Relaxed structures from a DFT study of the reaction Al (adatom) + Ge (top layer) → Al (top layer) + Ge (adatom) (incorporation of an adatom) on clean Ge(001)-2×1

They can include metastable forms and reference structures, such as a clean host or a free molecule. Learned potentials proposed many of the starting structures, and made any amorphous part.

A slab (AlGe112H32, net moment 1 μB), relaxed in r2SCAN+rVV10 with the first 64 atoms held:
145
Lattice="16.001 0 0 0 16.001 0 0 0 25" pbc="T T F"
H 2 0.829 6
H 6 0.829 6
H 10.001 0.829 6
H 14.001 0.829 6
H 2 3.171 6
H 6 3.171 6
H 10.001 3.171 6
H 14.001 3.171 6
H 2 4.829 6
H 6 4.829 6
H 10.001 4.829 6
H 14.001 4.829 6
H 2 7.171 6
H 6 7.171 6
H 10.001 7.171 6
H 14.001 7.171 6
H 2 8.83 6
H 6 8.83 6
H 10.001 8.83 6
H 14.001 8.83 6
H 2 11.172 6
H 6 11.172 6
H 10.001 11.172 6
H 14.001 11.172 6
H 2 12.83 6
H 6 12.83 6
H 10.001 12.83 6
H 14.001 12.83 6
H 2 15.172 6
H 6 15.172 6
H 10.001 15.172 6
H 14.001 15.172 6
Ge 2 2 7
Ge 6 2 7
Ge 10.001 2 7
Ge 14.001 2 7
Ge 2 6 7
Ge 6 6 7
Ge 10.001 6 7
Ge 14.001 6 7
Ge 2 10.001 7
Ge 6 10.001 7
Ge 10.001 10.001 7
Ge 14.001 10.001 7
Ge 2 14.001 7
Ge 6 14.001 7
Ge 10.001 14.001 7
Ge 14.001 14.001 7
Ge 0 2 8.414
Ge 4 2 8.414
Ge 8.001 2 8.414
Ge 12.001 2 8.414
Ge 0 6 8.414
Ge 4 6 8.414
Ge 8.001 6 8.414
Ge 12.001 6 8.414
Ge 0 10.001 8.414
Ge 4 10.001 8.414
Ge 8.001 10.001 8.414
Ge 12.001 10.001 8.414
Ge 0 14.001 8.414
Ge 4 14.001 8.414
Ge 8.001 14.001 8.414
Ge 12.001 14.001 8.414
Ge 7.941 -0.002 9.831
Ge 12.005 -0.001 9.831
Ge 15.936 0 9.822
Ge 4.058 3.997 9.818
Ge 7.989 4.006 9.832
Ge 12.05 4.007 9.835
Ge 15.987 3.998 9.82
Ge 4.011 7.995 9.817
Ge 7.95 8.003 9.827
Ge 12.023 7.993 9.822
Ge 15.943 8 9.819
Ge 4.046 12.011 9.804
Ge 7.994 11.997 9.831
Ge 12.06 12.001 9.827
Ge 15.99 12.004 9.818
Ge 4.017 15.998 9.831
Ge 2.029 3.997 11.14
Ge 1.971 8 11.142
Ge 2.03 12.005 11.141
Ge 1.965 15.999 11.143
Ge 10.023 4.02 11.183
Ge 9.988 7.99 11.153
Ge 10.039 12.01 11.171
Ge 9.965 15.983 11.168
Ge 13.969 0 11.325
Ge 6.021 3.985 11.318
Ge 14.032 3.991 11.32
Ge 5.97 7.985 11.31
Ge 13.981 7.997 11.323
Ge 6.003 12.036 11.287
Ge 14.037 12.016 11.315
Ge 5.976 15.987 11.342
Ge 1.996 1.999 12.531
Ge 9.997 2 12.544
Ge 1.996 5.998 12.527
Ge 2.013 10.003 12.527
Ge 10.098 9.974 12.541
Ge 1.993 14 12.538
Ge 9.969 6.036 12.606
Ge 9.957 13.993 12.584
Ge 5.928 10.027 12.69
Ge 5.994 1.992 12.793
Ge 13.995 1.997 12.79
Ge 5.975 5.979 12.771
Ge 14.02 5.987 12.772
Ge 14.038 10.013 12.756
Ge 6.01 13.99 12.818
Ge 13.983 14.008 12.787
Ge 8.05 10.096 13.881
Ge 8.076 1.825 14.137
Ge 0.082 1.869 14.126
Ge 3.906 2.124 14.127
Ge 11.909 2.115 14.134
Ge 3.904 5.862 14.118
Ge 11.956 5.864 14.131
Ge 0.091 6.129 14.123
Ge 0.103 9.879 14.111
Ge 3.92 10.139 14.13
Ge 12.007 10.181 14.148
Ge 3.909 13.867 14.128
Ge 11.903 13.864 14.136
Ge 0.071 14.132 14.125
Ge 7.994 6.029 14.191
Ge 8.089 14.074 14.191
Ge 8.99 3.936 14.92
Ge 0.984 3.996 14.912
Ge 3.027 8.001 14.9
Ge 11.24 8.03 14.932
Ge 0.985 12.009 14.914
Ge 3.006 15.995 14.914
Ge 10.997 15.988 14.913
Al 8.759 8.12 15.29
Ge 8.872 11.983 15.276
Ge 3.374 3.997 15.741
Ge 11.383 3.993 15.736
Ge 0.633 8.008 15.728
Ge 3.381 12.004 15.749
Ge 0.616 15.999 15.739
Ge 11.419 12.004 15.781
Ge 8.621 15.98 15.757
Ge 7.802 10.127 16.522

A slab (AlGe112H32, net moment 1 μB), relaxed in r2SCAN+rVV10 with the first 64 atoms held:
145
Lattice="16.001 0 0 0 16.001 0 0 0 25" pbc="T T F"
H 2 0.829 6
H 6 0.829 6
H 10.001 0.829 6
H 14.001 0.829 6
H 2 3.171 6
H 6 3.171 6
H 10.001 3.171 6
H 14.001 3.171 6
H 2 4.829 6
H 6 4.829 6
H 10.001 4.829 6
H 14.001 4.829 6
H 2 7.171 6
H 6 7.171 6
H 10.001 7.171 6
H 14.001 7.171 6
H 2 8.83 6
H 6 8.83 6
H 10.001 8.83 6
H 14.001 8.83 6
H 2 11.172 6
H 6 11.172 6
H 10.001 11.172 6
H 14.001 11.172 6
H 2 12.83 6
H 6 12.83 6
H 10.001 12.83 6
H 14.001 12.83 6
H 2 15.172 6
H 6 15.172 6
H 10.001 15.172 6
H 14.001 15.172 6
Ge 2 2 7
Ge 6 2 7
Ge 10.001 2 7
Ge 14.001 2 7
Ge 2 6 7
Ge 6 6 7
Ge 10.001 6 7
Ge 14.001 6 7
Ge 2 10.001 7
Ge 6 10.001 7
Ge 10.001 10.001 7
Ge 14.001 10.001 7
Ge 2 14.001 7
Ge 6 14.001 7
Ge 10.001 14.001 7
Ge 14.001 14.001 7
Ge 0 2 8.414
Ge 4 2 8.414
Ge 8.001 2 8.414
Ge 12.001 2 8.414
Ge 0 6 8.414
Ge 4 6 8.414
Ge 8.001 6 8.414
Ge 12.001 6 8.414
Ge 0 10.001 8.414
Ge 4 10.001 8.414
Ge 8.001 10.001 8.414
Ge 12.001 10.001 8.414
Ge 0 14.001 8.414
Ge 4 14.001 8.414
Ge 8.001 14.001 8.414
Ge 12.001 14.001 8.414
Ge 4.054 -0.001 9.818
Ge 7.981 0.004 9.821
Ge 12.059 0.003 9.827
Ge 15.984 -0.001 9.824
Ge 4.008 3.996 9.816
Ge 7.949 3.999 9.822
Ge 12.024 3.999 9.82
Ge 15.944 3.997 9.817
Ge 4.062 8.006 9.817
Ge 7.994 8.002 9.834
Ge 12.05 7.999 9.837
Ge 15.994 8.006 9.816
Ge 4.021 11.999 9.83
Ge 7.943 12 9.833
Ge 12.011 12.001 9.831
Ge 15.936 11.999 9.825
Ge 10.021 0.004 11.146
Ge 1.969 4.001 11.143
Ge 9.986 4.021 11.143
Ge 2.035 8.005 11.141
Ge 1.968 11.998 11.142
Ge 2.027 15.999 11.144
Ge 10.026 8.024 11.19
Ge 9.974 11.992 11.163
Ge 5.97 4.002 11.305
Ge 13.982 3.998 11.319
Ge 6.025 8.029 11.318
Ge 14.039 8.018 11.308
Ge 5.978 11.986 11.344
Ge 13.968 11.993 11.333
Ge 6.022 15.987 11.318
Ge 14.027 15.992 11.331
Ge 1.998 2 12.53
Ge 10.023 2.031 12.528
Ge 1.999 6.003 12.527
Ge 2.003 10.002 12.538
Ge 2 13.999 12.531
Ge 10.006 14.011 12.536
Ge 9.997 5.984 12.556
Ge 9.961 10.023 12.601
Ge 5.966 6.009 12.73
Ge 14.028 6.016 12.74
Ge 5.962 1.997 12.758
Ge 14.005 1.994 12.784
Ge 6.045 10.001 12.831
Ge 13.985 9.997 12.802
Ge 5.997 13.997 12.791
Ge 13.998 13.992 12.795
Ge 11.902 1.845 14.109
Ge 3.903 1.869 14.134
Ge 8.07 1.96 14.068
Ge 0.087 2.127 14.125
Ge 0.084 5.879 14.112
Ge 8.015 6.022 14.073
Ge 3.914 6.137 14.115
Ge 11.953 6.129 14.053
Ge 3.927 9.866 14.124
Ge 0.081 10.128 14.126
Ge 8.083 13.836 14.129
Ge 0.087 13.864 14.128
Ge 3.909 14.121 14.128
Ge 11.907 14.081 14.129
Ge 11.912 9.825 14.187
Ge 8.1 10.05 14.236
Ge 3.013 4.009 14.904
Ge 0.988 8.003 14.911
Ge 3.014 11.988 14.915
Ge 10.986 11.953 14.938
Ge 9.046 15.908 14.939
Ge 0.986 15.995 14.911
Al 9.168 7.968 15.061
Ge 11.512 4.018 15.206
Ge 8.59 4.011 15.299
Ge 0.618 4.008 15.73
Ge 3.381 8 15.738
Ge 0.624 11.995 15.742
Ge 8.606 11.996 15.747
Ge 3.376 15.992 15.743
Ge 11.427 15.977 15.739
Ge 11.618 7.892 15.816
Ge 10.106 4.995 16.914
